Relaxed structures from a DFT study of these cases:
- the reaction O-H* + MoCl5 → O-MoCl4* + HCl on amorphous Ta2O5 with 4.7 OH per nm²
- the reaction MoCl5 → MoCl4* + Cl* (with one of the surface's O pulled off it and onto the Mo in the product's settled form) on amorphous Ta2O5 with 4.7 OH per nm²
- MoCl5 adsorbed on amorphous Ta2O5 with 4.7 OH per nm²

They can include metastable forms and reference structures, such as a clean host or a free molecule. Learned potentials proposed many of the starting structures, and made any amorphous part.

A slab (Cl5H12MoO66Ta24, net moment 1 μB), relaxed in r2SCAN+rVV10 with the first 49 atoms held:
108
Lattice="11.1278 0 0 -0.443 11.4116 0 0 0 32.5" pbc="T T F"
H 3.724 9.519 6
H 2.882 7.387 6.176
O 2.842 9.295 6.318
O 2.924 6.495 6.567
H 0.595 9.244 6.573
H 1.854 0.684 7.546
O 0.745 9.534 7.479
H 6.773 5.905 7.679
O 9.882 7.999 7.74
O 7.698 6.181 7.752
O 4.599 10.292 7.785
O 2.536 0.328 8.125
O 4.84 5.154 8.054
Ta 2.679 9.712 8.248
Ta 3.183 6.081 8.387
O 7.596 0.341 8.471
O 9.711 10.951 8.577
H 5.228 4.592 8.747
O 1.61 5.16 8.701
O 10.525 2.332 8.774
O 10.202 5.142 8.752
Ta 9.133 6.652 8.841
O 3.209 7.957 8.753
Ta 5.841 0.005 9.033
O 1.934 2.64 8.963
Ta 10.502 9.309 9.037
O 4.866 1.625 9.154
Ta 9.224 1.087 9.33
Ta 0.372 3.85 9.551
O 7.918 2.576 9.663
O 1.227 9.526 9.707
Ta 3.028 1.444 9.814
O 8.508 8.423 9.819
O 3.427 10.754 9.916
O -0.254 7.551 10.128
O 3.652 5.792 10.381
O 8.093 5.994 10.474
O 5.946 4.169 10.618
O 5.814 10.594 10.649
Ta 7.89 4.029 10.814
O 9.86 3.814 10.904
O 9.649 0.663 11.041
O 5.704 8.032 10.97
O 10.435 9.963 11.014
O 1.763 1.004 11.234
O 3.557 2.826 11.165
O 1.224 3.877 11.188
Ta 7.494 7.897 11.373
O 2.809 8.551 11.393
Ta 4.324 4.601 11.547
Ta 0.81 8.462 11.545
Ta 4.367 9.523 11.569
Ta 0.227 0.005 12.231
O 1.35 6.791 12.487
O 7.683 9.394 12.489
O 3.792 11.211 12.503
O -0.061 2.034 12.587
O 7.993 3.529 12.591
Ta 1.927 2.725 12.727
O 1.032 9.999 12.688
O 10.3 8.059 12.75
O 5.406 5.455 12.883
Ta 10.007 3.601 13.007
O 2.923 4.64 12.959
O 9.96 5.432 12.98
O 7.723 6.831 13.011
O 4.787 8.945 13.29
O 1.654 0.877 13.737
O 3.532 2.356 13.746
O 9.745 10.991 13.674
O 0.785 3.95 13.83
Ta 1.738 5.864 14.037
Ta 3.532 0.408 14.078
Ta 9.642 7.019 14.118
O 7.449 0.261 14.164
Ta 8.157 10.183 14.19
Ta 6.526 5.875 14.324
O 2.93 7.219 14.686
O 9.368 3.183 14.783
O 0.154 6.529 14.944
O 8.735 8.498 14.995
O 3.026 10.119 15.017
Ta 4.15 8.589 15.116
O 5.036 0.822 15.239
O 8.363 5.694 15.16
O 5.608 7.117 15.238
H 3.145 3.994 15.341
O 6.353 4.249 15.316
O 6.091 9.657 15.388
O 2.651 4.755 15.696
Ta 6.699 0.424 15.984
Ta 8.086 3.803 15.999
H 6.419 9.148 16.142
O 8.208 10.92 16.161
O 7.418 2.087 16.501
H 8.505 10.388 16.905
O 4.214 8.632 17.044
Cl 3.559 2.505 17.277
Cl 0.424 3.491 17.356
H 4.276 7.806 17.553
O 5.688 11.09 17.623
O 8.587 4.419 17.686
Mo 2.512 4.529 17.746
Cl 1.516 6.599 17.696
H 5.153 10.294 17.774
H 9.5 4.436 18.014
Cl 4.608 5.558 17.997
Cl 2.348 4.145 19.952

A slab (Cl5H12MoO66Ta24, net moment 1 μB), relaxed in r2SCAN+rVV10 with the first 49 atoms held:
108
Lattice="11.1278 0 0 -0.443 11.4116 0 0 0 32.5" pbc="T T F"
H 3.724 9.519 6
H 2.882 7.387 6.176
O 2.842 9.295 6.318
O 2.924 6.495 6.567
H 0.595 9.244 6.573
H 1.854 0.684 7.546
O 0.745 9.534 7.479
H 6.773 5.905 7.679
O 9.882 7.999 7.74
O 7.698 6.181 7.752
O 4.599 10.292 7.785
O 2.536 0.328 8.125
O 4.84 5.154 8.054
Ta 2.679 9.712 8.248
Ta 3.183 6.081 8.387
O 7.596 0.341 8.471
O 9.711 10.951 8.577
H 5.228 4.592 8.747
O 1.61 5.16 8.701
O 10.525 2.332 8.774
O 10.202 5.142 8.752
Ta 9.133 6.652 8.841
O 3.209 7.957 8.753
Ta 5.841 0.005 9.033
O 1.934 2.64 8.963
Ta 10.502 9.309 9.037
O 4.866 1.625 9.154
Ta 9.224 1.087 9.33
Ta 0.372 3.85 9.551
O 7.918 2.576 9.663
O 1.227 9.526 9.707
Ta 3.028 1.444 9.814
O 8.508 8.423 9.819
O 3.427 10.754 9.916
O -0.254 7.551 10.128
O 3.652 5.792 10.381
O 8.093 5.994 10.474
O 5.946 4.169 10.618
O 5.814 10.594 10.649
Ta 7.89 4.029 10.814
O 9.86 3.814 10.904
O 9.649 0.663 11.041
O 5.704 8.032 10.97
O 10.435 9.963 11.014
O 1.763 1.004 11.234
O 3.557 2.826 11.165
O 1.224 3.877 11.188
Ta 7.494 7.897 11.373
O 2.809 8.551 11.393
Ta 4.334 4.612 11.548
Ta 0.816 8.466 11.538
Ta 4.367 9.533 11.649
Ta 0.23 0.016 12.213
O 1.321 6.75 12.443
O -0.07 2.037 12.541
O 7.748 9.385 12.475
O 7.994 3.526 12.586
O 3.747 11.171 12.602
Ta 1.945 2.697 12.706
O 1.008 9.991 12.695
O 10.315 8.07 12.773
O 5.386 5.519 12.878
Ta 10.021 3.585 12.995
O 2.94 4.595 12.962
O 9.991 5.433 12.977
O 7.741 6.827 13.001
O 4.779 8.926 13.373
O 1.602 0.863 13.685
O 3.536 2.3 13.712
O 9.738 11.099 13.696
O 0.784 3.913 13.818
Ta 1.712 5.814 13.971
Ta 9.685 6.983 14.115
Ta 3.435 0.38 14.18
Ta 8.251 10.131 14.185
O 6.746 11.258 14.21
Ta 6.524 5.946 14.31
O 2.987 7.027 14.589
O 9.369 3.178 14.749
O 0.187 6.553 14.967
O 8.712 8.456 14.977
O 2.901 10.028 15.001
O 6.317 4.269 15.23
O 8.362 5.682 15.157
Ta 4.04 8.521 15.215
H 3.413 4.067 15.318
O 5.656 7.195 15.259
O 4.904 0.801 15.393
O 2.635 4.484 15.73
Ta 8.022 3.786 15.924
Ta 6.586 0.329 16.024
O 5.486 9.724 16.113
O 8.098 10.785 16.144
O 7.396 2.021 16.24
Cl 2.029 1.501 16.507
H 8.413 10.294 16.908
O 3.604 8.111 16.998
H 5.527 9.453 17.041
Cl 0.107 4.239 17.128
Mo 2.334 3.647 17.529
H 3.348 7.33 17.514
Cl 4.604 3.298 17.677
O 8.245 4.302 17.708
O 6.438 0.005 17.924
H 9.057 4.496 18.191
H 6.587 0.696 18.576
Cl 2.594 5.684 18.646
Cl 1.853 2.616 19.498

A slab (Cl5H12MoO66Ta24, net moment 1 μB), relaxed in r2SCAN+rVV10 with the first 49 atoms held:
108
Lattice="11.1278 0 0 -0.443 11.4116 0 0 0 32.5" pbc="T T F"
H 3.724 9.519 6
H 2.882 7.387 6.176
O 2.842 9.295 6.318
O 2.924 6.495 6.567
H 0.595 9.244 6.573
H 1.854 0.684 7.546
O 0.745 9.534 7.479
H 6.773 5.905 7.679
O 9.882 7.999 7.74
O 7.698 6.181 7.752
O 4.599 10.292 7.785
O 2.536 0.328 8.125
O 4.84 5.154 8.054
Ta 2.679 9.712 8.248
Ta 3.183 6.081 8.387
O 7.596 0.341 8.471
O 9.711 10.951 8.577
H 5.228 4.592 8.747
O 1.61 5.16 8.701
O 10.525 2.332 8.774
O 10.202 5.142 8.752
Ta 9.133 6.652 8.841
O 3.209 7.957 8.753
Ta 5.841 0.005 9.033
O 1.934 2.64 8.963
Ta 10.502 9.309 9.037
O 4.866 1.625 9.154
Ta 9.224 1.087 9.33
Ta 0.372 3.85 9.551
O 7.918 2.576 9.663
O 1.227 9.526 9.707
Ta 3.028 1.444 9.814
O 8.508 8.423 9.819
O 3.427 10.754 9.916
O -0.254 7.551 10.128
O 3.652 5.792 10.381
O 8.093 5.994 10.474
O 5.946 4.169 10.618
O 5.814 10.594 10.649
Ta 7.89 4.029 10.814
O 9.86 3.814 10.904
O 9.649 0.663 11.041
O 5.704 8.032 10.97
O 10.435 9.963 11.014
O 1.763 1.004 11.234
O 3.557 2.826 11.165
O 1.224 3.877 11.188
Ta 7.494 7.897 11.373
O 2.809 8.551 11.393
Ta 4.329 4.605 11.544
Ta 0.811 8.461 11.552
Ta 4.353 9.546 11.604
Ta 0.226 0.004 12.231
O 1.389 6.799 12.542
O 7.689 9.386 12.499
O -0.065 2.032 12.573
O 7.991 3.549 12.593
O 3.768 11.169 12.609
Ta 1.932 2.706 12.704
O 1.025 9.989 12.689
O 10.327 8.046 12.765
O 2.928 4.633 12.942
O 5.409 5.461 12.883
Ta 10.011 3.594 13.009
O 9.989 5.43 12.989
O 7.744 6.826 13.013
O 4.772 8.876 13.306
O 1.653 0.864 13.688
O 3.535 2.361 13.747
O 9.752 10.987 13.679
O 0.794 3.934 13.821
Ta 1.756 5.828 14.052
Ta 9.677 7 14.136
O 7.451 0.227 14.18
Ta 3.502 0.425 14.195
Ta 8.175 10.163 14.201
Ta 6.564 5.856 14.305
O 9.371 3.161 14.766
O 2.968 7.11 14.803
O 0.187 6.521 14.98
O 8.757 8.479 15.002
O 3.063 10.074 15.039
H 3.235 3.749 15.071
Ta 4.174 8.537 15.136
O 6.405 4.186 15.246
O 8.394 5.679 15.169
O 5.067 0.853 15.277
O 5.647 7.064 15.266
O 6.089 9.627 15.409
O 2.757 4.426 15.603
Ta 6.72 0.404 16.003
Ta 8.096 3.785 16.005
H 6.425 9.126 16.166
O 8.227 10.891 16.169
O 7.478 2.055 16.511
Cl 2.306 1.526 16.568
H 8.549 10.377 16.914
Cl 0.18 4.011 17.116
O 4.259 8.611 17.075
Mo 2.506 3.773 17.477
H 4.124 7.808 17.596
O 5.717 11.07 17.645
O 8.345 4.465 17.731
Cl 4.748 3.496 17.796
H 5.18 10.275 17.797
Cl 2.564 5.995 18.116
H 9.164 4.646 18.204
Cl 2.068 2.945 19.551

A slab (Cl5H12MoO66Ta24, net moment 1 μB), relaxed in r2SCAN+rVV10 with the first 49 atoms held:
108
Lattice="11.1278 0 0 -0.443 11.4116 0 0 0 32.5" pbc="T T F"
H 3.724 9.519 6
H 2.882 7.387 6.176
O 2.842 9.295 6.318
O 2.924 6.495 6.567
H 0.595 9.244 6.573
H 1.854 0.684 7.546
O 0.745 9.534 7.479
H 6.773 5.905 7.679
O 9.882 7.999 7.74
O 7.698 6.181 7.752
O 4.599 10.292 7.785
O 2.536 0.328 8.125
O 4.84 5.154 8.054
Ta 2.679 9.712 8.248
Ta 3.183 6.081 8.387
O 7.596 0.341 8.471
O 9.711 10.951 8.577
H 5.228 4.592 8.747
O 1.61 5.16 8.701
O 10.525 2.332 8.774
O 10.202 5.142 8.752
Ta 9.133 6.652 8.841
O 3.209 7.957 8.753
Ta 5.841 0.005 9.033
O 1.934 2.64 8.963
Ta 10.502 9.309 9.037
O 4.866 1.625 9.154
Ta 9.224 1.087 9.33
Ta 0.372 3.85 9.551
O 7.918 2.576 9.663
O 1.227 9.526 9.707
Ta 3.028 1.444 9.814
O 8.508 8.423 9.819
O 3.427 10.754 9.916
O -0.254 7.551 10.128
O 3.652 5.792 10.381
O 8.093 5.994 10.474
O 5.946 4.169 10.618
O 5.814 10.594 10.649
Ta 7.89 4.029 10.814
O 9.86 3.814 10.904
O 9.649 0.663 11.041
O 5.704 8.032 10.97
O 10.435 9.963 11.014
O 1.763 1.004 11.234
O 3.557 2.826 11.165
O 1.224 3.877 11.188
Ta 7.494 7.897 11.373
O 2.809 8.551 11.393
Ta 4.332 4.611 11.549
Ta 0.816 8.465 11.536
Ta 4.371 9.522 11.64
Ta 0.233 0.015 12.214
O 1.311 6.75 12.434
O 7.731 9.393 12.475
O -0.061 2.038 12.551
O 7.996 3.534 12.587
O 3.758 11.165 12.597
Ta 1.952 2.7 12.713
O 1.008 9.989 12.698
O 10.304 8.073 12.766
O 5.39 5.513 12.88
Ta 10.021 3.587 12.997
O 2.941 4.593 12.967
O 9.999 5.434 12.997
O 7.742 6.831 13.002
O 4.773 8.9 13.352
O 1.613 0.858 13.695
O 3.56 2.282 13.692
O 9.737 11.093 13.695
O 0.791 3.913 13.83
Ta 1.695 5.817 13.97
Ta 9.678 7.002 14.12
Ta 3.452 0.382 14.164
Ta 8.227 10.158 14.174
O 6.787 11.347 14.218
Ta 6.534 5.933 14.308
O 2.998 7.026 14.554
O 9.366 3.176 14.745
O 0.188 6.586 14.967
O 8.694 8.473 14.975
O 2.922 10.028 15.011
O 6.338 4.249 15.217
O 8.367 5.69 15.164
Ta 4.037 8.514 15.202
O 5.648 7.152 15.281
O 4.915 0.766 15.412
H 3.522 4.536 15.576
O 2.578 4.629 15.784
Ta 8.034 3.79 15.94
O 5.592 9.662 15.956
Ta 6.598 0.345 16.063
O 8.084 10.782 16.167
O 7.422 2.027 16.275
Cl 1.975 1.575 16.519
H 6.083 9.117 16.58
H 8.48 10.335 16.919
O 3.606 8.113 16.99
Cl 0.03 4.186 17.077
H 3.304 7.353 17.512
Cl 4.53 3.327 17.569
Mo 2.266 3.701 17.554
O 8.197 4.349 17.718
O 6.333 0.041 17.921
H 8.975 4.481 18.268
H 5.35 10.824 18.404
Cl 2.491 5.738 18.694
Cl 1.842 2.732 19.564

A slab (Cl5H12MoO66Ta24, net moment 1 μB), relaxed in r2SCAN+rVV10 with the first 49 atoms held:
108
Lattice="11.1278 0 0 -0.443 11.4116 0 0 0 32.5" pbc="T T F"
H 3.724 9.519 6
H 2.882 7.387 6.176
O 2.842 9.295 6.318
O 2.924 6.495 6.567
H 0.595 9.244 6.573
H 1.854 0.684 7.546
O 0.745 9.534 7.479
H 6.773 5.905 7.679
O 9.882 7.999 7.74
O 7.698 6.181 7.752
O 4.599 10.292 7.785
O 2.536 0.328 8.125
O 4.84 5.154 8.054
Ta 2.679 9.712 8.248
Ta 3.183 6.081 8.387
O 7.596 0.341 8.471
O 9.711 10.951 8.577
H 5.228 4.592 8.747
O 1.61 5.16 8.701
O 10.525 2.332 8.774
O 10.202 5.142 8.752
Ta 9.133 6.652 8.841
O 3.209 7.957 8.753
Ta 5.841 0.005 9.033
O 1.934 2.64 8.963
Ta 10.502 9.309 9.037
O 4.866 1.625 9.154
Ta 9.224 1.087 9.33
Ta 0.372 3.85 9.551
O 7.918 2.576 9.663
O 1.227 9.526 9.707
Ta 3.028 1.444 9.814
O 8.508 8.423 9.819
O 3.427 10.754 9.916
O -0.254 7.551 10.128
O 3.652 5.792 10.381
O 8.093 5.994 10.474
O 5.946 4.169 10.618
O 5.814 10.594 10.649
Ta 7.89 4.029 10.814
O 9.86 3.814 10.904
O 9.649 0.663 11.041
O 5.704 8.032 10.97
O 10.435 9.963 11.014
O 1.763 1.004 11.234
O 3.557 2.826 11.165
O 1.224 3.877 11.188
Ta 7.494 7.897 11.373
O 2.809 8.551 11.393
Ta 4.362 4.637 11.56
Ta 0.84 8.366 11.605
Ta 4.38 9.533 11.693
Ta -0.225 11.368 12.144
O 1.327 6.758 12.492
O 7.803 9.388 12.452
Ta 1.957 2.793 12.628
O 8.001 3.568 12.586
O 0.093 1.962 12.719
O 1.043 10.104 12.735
O 3.789 11.065 12.722
O 10.332 8.126 12.81
O 5.45 5.468 12.879
Ta 10.085 3.608 12.953
O 9.989 5.437 12.995
O 7.772 6.813 12.998
O 3.051 4.416 13.06
O 4.957 8.851 13.353
O 0.785 3.99 13.738
O 9.783 11.105 13.684
O 2.698 1.606 13.827
Ta 9.721 7.007 14.147
Ta 1.784 5.756 14.21
Ta 8.291 10.122 14.175
O 6.802 11.224 14.24
Ta 6.665 5.78 14.3
O 3.269 6.9 14.34
Ta 3.611 0.037 14.499
O 9.433 3.118 14.664
O 0.234 6.658 14.986
O 8.704 8.433 14.978
O 3.02 9.656 14.977
O 8.478 5.609 15.151
Ta 4.299 8.243 15.17
O 6.472 4.136 15.263
O 5.067 0.677 15.413
O 5.862 6.99 15.353
O 2.232 4.892 15.784
O 2.173 0.273 15.931
Ta 8.192 3.682 15.951
O 5.76 9.557 16.018
Ta 6.814 0.214 16.169
O 8.226 10.795 16.173
O 7.546 1.947 16.323
H 2.38 4.194 16.449
H 8.979 10.65 16.805
Cl 10.979 2.041 16.935
O 3.732 7.929 16.934
H 5.96 9.145 16.869
Cl -0.314 10.132 17.522
Mo 1.611 0.617 17.593
H 3.272 8.507 17.565
Cl 3.099 2.485 17.673
O 8.663 4.259 17.659
O 6.253 0.038 17.932
H 9.362 3.961 18.252
Cl 2.917 10.541 18.447
H 4.981 11.165 18.367
Cl 1.085 0.964 19.815

A slab (Cl5H12MoO66Ta24, net moment 1 μB), relaxed in r2SCAN+rVV10 with the first 49 atoms held:
108
Lattice="11.1278 0 0 -0.443 11.4116 0 0 0 32.5" pbc="T T F"
H 3.724 9.519 6
H 2.882 7.387 6.176
O 2.842 9.295 6.318
O 2.924 6.495 6.567
H 0.595 9.244 6.573
H 1.854 0.684 7.546
O 0.745 9.534 7.479
H 6.773 5.905 7.679
O 9.882 7.999 7.74
O 7.698 6.181 7.752
O 4.599 10.292 7.785
O 2.536 0.328 8.125
O 4.84 5.154 8.054
Ta 2.679 9.712 8.248
Ta 3.183 6.081 8.387
O 7.596 0.341 8.471
O 9.711 10.951 8.577
H 5.228 4.592 8.747
O 1.61 5.16 8.701
O 10.525 2.332 8.774
O 10.202 5.142 8.752
Ta 9.133 6.652 8.841
O 3.209 7.957 8.753
Ta 5.841 0.005 9.033
O 1.934 2.64 8.963
Ta 10.502 9.309 9.037
O 4.866 1.625 9.154
Ta 9.224 1.087 9.33
Ta 0.372 3.85 9.551
O 7.918 2.576 9.663
O 1.227 9.526 9.707
Ta 3.028 1.444 9.814
O 8.508 8.423 9.819
O 3.427 10.754 9.916
O -0.254 7.551 10.128
O 3.652 5.792 10.381
O 8.093 5.994 10.474
O 5.946 4.169 10.618
O 5.814 10.594 10.649
Ta 7.89 4.029 10.814
O 9.86 3.814 10.904
O 9.649 0.663 11.041
O 5.704 8.032 10.97
O 10.435 9.963 11.014
O 1.763 1.004 11.234
O 3.557 2.826 11.165
O 1.224 3.877 11.188
Ta 7.494 7.897 11.373
O 2.809 8.551 11.393
Ta 4.329 4.605 11.544
Ta 0.811 8.461 11.552
Ta 4.353 9.546 11.604
Ta 0.226 0.004 12.231
O 1.387 6.799 12.54
O 7.691 9.385 12.499
O -0.065 2.032 12.573
O 7.991 3.548 12.593
O 3.767 11.169 12.609
Ta 1.932 2.706 12.704
O 1.026 9.989 12.689
O 10.326 8.047 12.765
O 2.928 4.633 12.941
O 5.409 5.461 12.883
Ta 10.011 3.593 13.009
O 9.989 5.429 12.989
O 7.743 6.826 13.013
O 4.772 8.876 13.306
O 1.653 0.866 13.69
O 3.536 2.361 13.744
O 9.756 10.987 13.682
O 0.794 3.934 13.82
Ta 1.755 5.828 14.051
Ta 9.677 7 14.136
O 7.456 0.226 14.18
Ta 3.503 0.425 14.194
Ta 8.179 10.162 14.201
Ta 6.563 5.856 14.306
O 9.37 3.159 14.764
O 2.965 7.112 14.799
O 0.187 6.522 14.979
O 8.756 8.477 15.002
O 3.062 10.076 15.04
H 3.238 3.758 15.074
Ta 4.172 8.537 15.136
O 6.403 4.185 15.246
O 8.393 5.677 15.169
O 5.069 0.852 15.274
O 5.645 7.063 15.266
O 6.083 9.626 15.409
O 2.757 4.435 15.601
Ta 6.719 0.401 16.002
Ta 8.094 3.783 16.004
H 6.419 9.126 16.166
O 8.223 10.881 16.172
O 7.477 2.053 16.51
Cl 2.317 1.536 16.572
H 8.521 10.349 16.916
Cl 0.174 4.006 17.101
O 4.258 8.608 17.074
Mo 2.5 3.784 17.477
H 4.112 7.805 17.595
O 5.719 11.067 17.644
O 8.344 4.46 17.731
Cl 4.741 3.522 17.81
H 5.18 10.275 17.801
Cl 2.544 6.011 18.101
H 9.164 4.645 18.202
Cl 2.053 2.973 19.555

A slab (H12O66Ta24), relaxed in r2SCAN+rVV10 with the first 49 atoms held:
102
Lattice="11.1278 0 0 -0.443 11.4116 0 0 0 32.5" pbc="T T F"
H 3.724 9.519 6
H 2.882 7.387 6.176
O 2.842 9.295 6.318
O 2.924 6.495 6.567
H 0.595 9.244 6.573
H 1.854 0.684 7.546
O 0.745 9.534 7.479
H 6.773 5.905 7.679
O 9.882 7.999 7.74
O 7.698 6.181 7.752
O 4.599 10.292 7.785
O 2.536 0.328 8.125
O 4.84 5.154 8.054
Ta 2.679 9.712 8.248
Ta 3.183 6.081 8.387
O 7.596 0.341 8.471
O 9.711 10.951 8.577
H 5.228 4.592 8.747
O 1.61 5.16 8.701
O 10.525 2.332 8.774
O 10.202 5.142 8.752
Ta 9.133 6.652 8.841
O 3.209 7.957 8.753
Ta 5.841 0.005 9.033
O 1.934 2.64 8.963
Ta 10.502 9.309 9.037
O 4.866 1.625 9.154
Ta 9.224 1.087 9.33
Ta 0.372 3.85 9.551
O 7.918 2.576 9.663
O 1.227 9.526 9.707
Ta 3.028 1.444 9.814
O 8.508 8.423 9.819
O 3.427 10.754 9.916
O -0.254 7.551 10.128
O 3.652 5.792 10.381
O 8.093 5.994 10.474
O 5.946 4.169 10.618
O 5.814 10.594 10.649
Ta 7.89 4.029 10.814
O 9.86 3.814 10.904
O 9.649 0.663 11.041
O 5.704 8.032 10.97
O 10.435 9.963 11.014
O 1.763 1.004 11.234
O 3.557 2.826 11.165
O 1.224 3.877 11.188
Ta 7.494 7.897 11.373
O 2.809 8.551 11.393
Ta 4.313 4.604 11.554
Ta 0.813 8.406 11.568
Ta 4.362 9.525 11.556
Ta -0.204 11.389 12.225
O 1.326 6.792 12.498
O 7.67 9.398 12.492
O 3.813 11.214 12.503
O -0.048 2.019 12.588
O 7.997 3.514 12.584
Ta 1.93 2.742 12.72
O 10.253 8.064 12.747
O 1.023 9.977 12.706
O 2.895 4.654 12.924
O 5.39 5.47 12.896
Ta 10.021 3.593 12.979
O 9.925 5.429 13.012
O 7.698 6.838 13.031
O 4.804 8.952 13.287
O 3.569 2.372 13.707
O 9.727 10.999 13.667
O 1.684 0.882 13.756
O 0.758 3.946 13.811
Ta 3.554 0.449 14.063
Ta 1.75 5.84 14.134
Ta 9.64 7.024 14.122
O 7.413 0.277 14.171
Ta 8.143 10.192 14.188
Ta 6.5 5.895 14.334
O 2.867 7.353 14.635
O 9.37 3.164 14.765
O 0.128 6.544 14.992
O 8.717 8.513 15.001
Ta 4.136 8.625 15.084
O 3.06 10.181 15.05
O 8.338 5.698 15.202
O 4.999 0.9 15.326
O 6.341 4.236 15.287
O 5.563 7.106 15.284
O 6.104 9.68 15.386
H 3.191 4.179 15.611
O 2.587 4.927 15.605
Ta 6.683 0.442 15.983
Ta 8.083 3.784 15.955
H 6.422 9.168 16.142
O 8.218 10.969 16.152
O 7.406 2.106 16.543
H 8.523 10.446 16.898
O 4.199 8.656 17.051
H 4.394 7.843 17.525
O 8.721 4.354 17.636
O 5.706 11.072 17.628
H 5.154 10.277 17.727
H 9.26 5.128 17.817

A slab (H12O66Ta24), relaxed in r2SCAN+rVV10 with the first 49 atoms held:
102
Lattice="11.1278 0 0 -0.443 11.4116 0 0 0 32.5" pbc="T T F"
H 3.724 9.519 6
H 2.882 7.387 6.176
O 2.842 9.295 6.318
O 2.924 6.495 6.567
H 0.595 9.244 6.573
H 1.854 0.684 7.546
O 0.745 9.534 7.479
H 6.773 5.905 7.679
O 9.882 7.999 7.74
O 7.698 6.181 7.752
O 4.599 10.292 7.785
O 2.536 0.328 8.125
O 4.84 5.154 8.054
Ta 2.679 9.712 8.248
Ta 3.183 6.081 8.387
O 7.596 0.341 8.471
O 9.711 10.951 8.577
H 5.228 4.592 8.747
O 1.61 5.16 8.701
O 10.525 2.332 8.774
O 10.202 5.142 8.752
Ta 9.133 6.652 8.841
O 3.209 7.957 8.753
Ta 5.841 0.005 9.033
O 1.934 2.64 8.963
Ta 10.502 9.309 9.037
O 4.866 1.625 9.154
Ta 9.224 1.087 9.33
Ta 0.372 3.85 9.551
O 7.918 2.576 9.663
O 1.227 9.526 9.707
Ta 3.028 1.444 9.814
O 8.508 8.423 9.819
O 3.427 10.754 9.916
O -0.254 7.551 10.128
O 3.652 5.792 10.381
O 8.093 5.994 10.474
O 5.946 4.169 10.618
O 5.814 10.594 10.649
Ta 7.89 4.029 10.814
O 9.86 3.814 10.904
O 9.649 0.663 11.041
O 5.704 8.032 10.97
O 10.435 9.963 11.014
O 1.763 1.004 11.234
O 3.557 2.826 11.165
O 1.224 3.877 11.188
Ta 7.494 7.897 11.373
O 2.809 8.551 11.393
Ta 4.338 4.621 11.54
Ta 0.859 8.512 11.502
Ta 4.317 9.659 11.74
Ta 0.231 0.013 12.222
O 1.352 6.728 12.286
O -0.047 2.064 12.491
O 7.756 9.364 12.522
O 8.024 3.606 12.619
Ta 1.964 2.654 12.691
O 0.985 9.998 12.733
O 3.695 11.033 12.721
O 10.354 8.055 12.785
O 5.41 5.472 12.869
Ta 10.048 3.582 12.975
O 2.981 4.488 12.999
O 10.199 5.416 12.99
O 7.81 6.777 13.003
O 4.828 8.715 13.372
O 1.6 0.923 13.641
O 9.736 11.112 13.707
Ta 1.584 5.788 13.8
O 0.85 3.853 13.878
O 3.489 2.212 13.964
Ta 9.691 6.999 14.112
Ta 8.258 10.13 14.203
O 6.822 11.323 14.232
H 4.197 2.791 14.267
Ta 6.6 5.819 14.283
O 2.97 6.739 14.602
O 9.453 3.037 14.724
Ta 3.121 0.227 14.768
O 0.217 6.561 14.964
O 8.751 8.433 15.006
O 2.87 9.704 15.028
O 8.429 5.555 15.124
Ta 4.073 8.297 15.099
O 6.366 4.121 15.176
O 5.732 6.99 15.31
O 4.919 0.686 15.505
Ta 8.087 3.634 15.865
O 5.589 9.575 15.887
Ta 6.587 0.216 16.067
O 2.285 0.546 16.244
O 8.108 10.697 16.2
O 7.438 1.932 16.309
H 5.777 9.153 16.734
H 8.421 10.132 16.912
O 3.849 7.912 17.001
H 4.148 7.11 17.433
O 8.597 4.188 17.594
O 5.948 11.262 17.946
H 8.676 3.637 18.377
H 5.149 10.963 18.388
